Relaxed structures from a DFT study of Zn on Ag's site in Ag (Fm-3m)

They can include metastable forms and reference structures, such as a clean host or a free molecule. Learned potentials proposed many of the starting structures, and made any amorphous part.

A periodic cell (Ag215Zn), relaxed in r2SCAN:
216
Lattice="0 12.314 12.314 12.314 0 12.314 12.314 12.314 0" pbc="T T T"
Zn 0 0 0
Ag 2.032 2.032 0
Ag 4.099 4.099 0
Ag 6.157 6.157 0
Ag 8.215 8.215 0
Ag 10.282 10.282 0
Ag 2.032 0 2.032
Ag 0 2.032 2.032
Ag 4.099 2.05 2.05
Ag 2.05 4.099 2.05
Ag 10.264 8.215 2.05
Ag 8.215 10.264 2.05
Ag 12.314 10.282 2.032
Ag 10.282 12.314 2.032
Ag 6.155 4.104 2.052
Ag 4.104 6.155 2.052
Ag 8.21 6.159 2.052
Ag 6.159 8.21 2.052
Ag 4.099 0 4.099
Ag 2.05 2.05 4.099
Ag 6.155 2.052 4.104
Ag 0 4.099 4.099
Ag 4.104 4.104 4.104
Ag 8.209 4.105 4.105
Ag 2.052 6.155 4.104
Ag 6.157 6.157 4.104
Ag 10.262 6.159 4.104
Ag 4.105 8.209 4.105
Ag 8.21 8.21 4.104
Ag 12.314 8.215 4.099
Ag 6.159 10.262 4.104
Ag 10.264 10.264 4.099
Ag 14.363 10.264 4.099
Ag 8.215 12.314 4.099
Ag 12.314 12.314 4.112
Ag 10.264 14.363 4.099
Ag 6.157 0 6.157
Ag 4.104 2.052 6.155
Ag 8.21 2.052 6.159
Ag 2.052 4.104 6.155
Ag 6.157 4.104 6.157
Ag 10.262 4.104 6.159
Ag 0 6.157 6.157
Ag 4.104 6.157 6.157
Ag 8.21 6.157 6.157
Ag 12.314 6.157 6.157
Ag 2.052 8.21 6.159
Ag 6.157 8.21 6.157
Ag 10.262 8.21 6.155
Ag 14.366 8.21 6.155
Ag 4.104 10.262 6.159
Ag 8.21 10.262 6.155
Ag 12.314 10.26 6.157
Ag 16.418 10.262 6.155
Ag 6.157 12.314 6.157
Ag 10.26 12.314 6.157
Ag 14.368 12.314 6.157
Ag 8.21 14.366 6.155
Ag 12.314 14.368 6.157
Ag 10.262 16.418 6.155
Ag 8.215 0 8.215
Ag 10.264 2.05 8.215
Ag 6.159 2.052 8.21
Ag 4.105 4.105 8.209
Ag 8.21 4.104 8.21
Ag 12.314 4.099 8.215
Ag 2.052 6.159 8.21
Ag 6.157 6.157 8.21
Ag 10.262 6.155 8.21
Ag 14.366 6.155 8.21
Ag 0 8.215 8.215
Ag 4.104 8.21 8.21
Ag 8.209 8.209 8.209
Ag 12.314 8.209 8.209
Ag 16.419 8.209 8.209
Ag 2.05 10.264 8.215
Ag 6.155 10.262 8.21
Ag 10.261 10.261 8.209
Ag 14.367 10.261 8.209
Ag 18.473 10.262 8.21
Ag 4.099 12.314 8.215
Ag 8.209 12.314 8.209
Ag 12.314 12.314 8.209
Ag 16.419 12.314 8.209
Ag 6.155 14.366 8.21
Ag 10.261 14.367 8.209
Ag 14.367 14.367 8.209
Ag 8.209 16.419 8.209
Ag 12.314 16.419 8.209
Ag 10.262 18.473 8.21
Ag 10.282 0 10.282
Ag 8.215 2.05 10.264
Ag 12.314 2.032 10.282
Ag 6.159 4.104 10.262
Ag 10.264 4.099 10.264
Ag 14.363 4.099 10.264
Ag 4.104 6.159 10.262
Ag 8.21 6.155 10.262
Ag 12.314 6.157 10.26
Ag 16.418 6.155 10.262
Ag 2.05 8.215 10.264
Ag 6.155 8.21 10.262
Ag 10.261 8.209 10.261
Ag 14.367 8.209 10.261
Ag 18.473 8.21 10.262
Ag 0 10.282 10.282
Ag 4.099 10.264 10.264
Ag 8.209 10.261 10.261
Ag 12.314 10.262 10.262
Ag 16.419 10.261 10.261
Ag 20.529 10.264 10.264
Ag 2.032 12.314 10.282
Ag 6.157 12.314 10.26
Ag 10.262 12.314 10.262
Ag 14.366 12.314 10.262
Ag 18.47 12.314 10.26
Ag 4.099 14.363 10.264
Ag 8.209 14.367 10.261
Ag 12.314 14.366 10.262
Ag 16.419 14.367 10.261
Ag 6.155 16.418 10.262
Ag 10.261 16.419 10.261
Ag 14.367 16.419 10.261
Ag 8.21 18.473 10.262
Ag 12.314 18.47 10.26
Ag 10.264 20.529 10.264
Ag 10.282 2.032 12.314
Ag 8.215 4.099 12.314
Ag 12.314 4.112 12.314
Ag 6.157 6.157 12.314
Ag 10.26 6.157 12.314
Ag 14.368 6.157 12.314
Ag 4.099 8.215 12.314
Ag 8.209 8.209 12.314
Ag 12.314 8.209 12.314
Ag 16.419 8.209 12.314
Ag 2.032 10.282 12.314
Ag 6.157 10.26 12.314
Ag 10.262 10.262 12.314
Ag 14.366 10.262 12.314
Ag 18.47 10.26 12.314
Ag 4.112 12.314 12.314
Ag 8.209 12.314 12.314
Ag 12.314 12.314 12.314
Ag 16.419 12.314 12.314
Ag 20.516 12.314 12.314
Ag 6.157 14.368 12.314
Ag 10.262 14.366 12.314
Ag 14.366 14.366 12.314
Ag 18.47 14.368 12.314
Ag 8.209 16.419 12.314
Ag 12.314 16.419 12.314
Ag 16.419 16.419 12.314
Ag 10.26 18.47 12.314
Ag 14.368 18.47 12.314
Ag 12.314 20.516 12.314
Ag 10.264 4.099 14.363
Ag 8.21 6.155 14.366
Ag 12.314 6.157 14.368
Ag 6.155 8.21 14.366
Ag 10.261 8.209 14.367
Ag 14.367 8.209 14.367
Ag 4.099 10.264 14.363
Ag 8.209 10.261 14.367
Ag 12.314 10.262 14.366
Ag 16.419 10.261 14.367
Ag 6.157 12.314 14.368
Ag 10.262 12.314 14.366
Ag 14.366 12.314 14.366
Ag 18.47 12.314 14.368
Ag 8.209 14.367 14.367
Ag 12.314 14.366 14.366
Ag 16.419 14.367 14.367
Ag 20.529 14.363 14.363
Ag 10.261 16.419 14.367
Ag 14.367 16.419 14.367
Ag 18.473 16.418 14.366
Ag 12.314 18.47 14.368
Ag 16.418 18.473 14.366
Ag 14.363 20.529 14.363
Ag 10.262 6.155 16.418
Ag 8.209 8.209 16.419
Ag 12.314 8.209 16.419
Ag 6.155 10.262 16.418
Ag 10.261 10.261 16.419
Ag 14.367 10.261 16.419
Ag 8.209 12.314 16.419
Ag 12.314 12.314 16.419
Ag 16.419 12.314 16.419
Ag 10.261 14.367 16.419
Ag 14.367 14.367 16.419
Ag 18.473 14.366 16.418
Ag 12.314 16.419 16.419
Ag 16.419 16.419 16.419
Ag 20.524 16.418 16.418
Ag 14.366 18.473 16.418
Ag 18.471 18.471 16.418
Ag 16.418 20.524 16.418
Ag 10.262 8.21 18.473
Ag 8.21 10.262 18.473
Ag 12.314 10.26 18.47
Ag 10.26 12.314 18.47
Ag 14.368 12.314 18.47
Ag 12.314 14.368 18.47
Ag 16.418 14.366 18.473
Ag 14.366 16.418 18.473
Ag 18.471 16.418 18.471
Ag 16.418 18.471 18.471
Ag 20.524 18.471 18.471
Ag 18.471 20.524 18.471
Ag 10.264 10.264 20.529
Ag 12.314 12.314 20.516
Ag 14.363 14.363 20.529
Ag 16.418 16.418 20.524
Ag 18.471 18.471 20.524
Ag 20.524 20.524 20.524
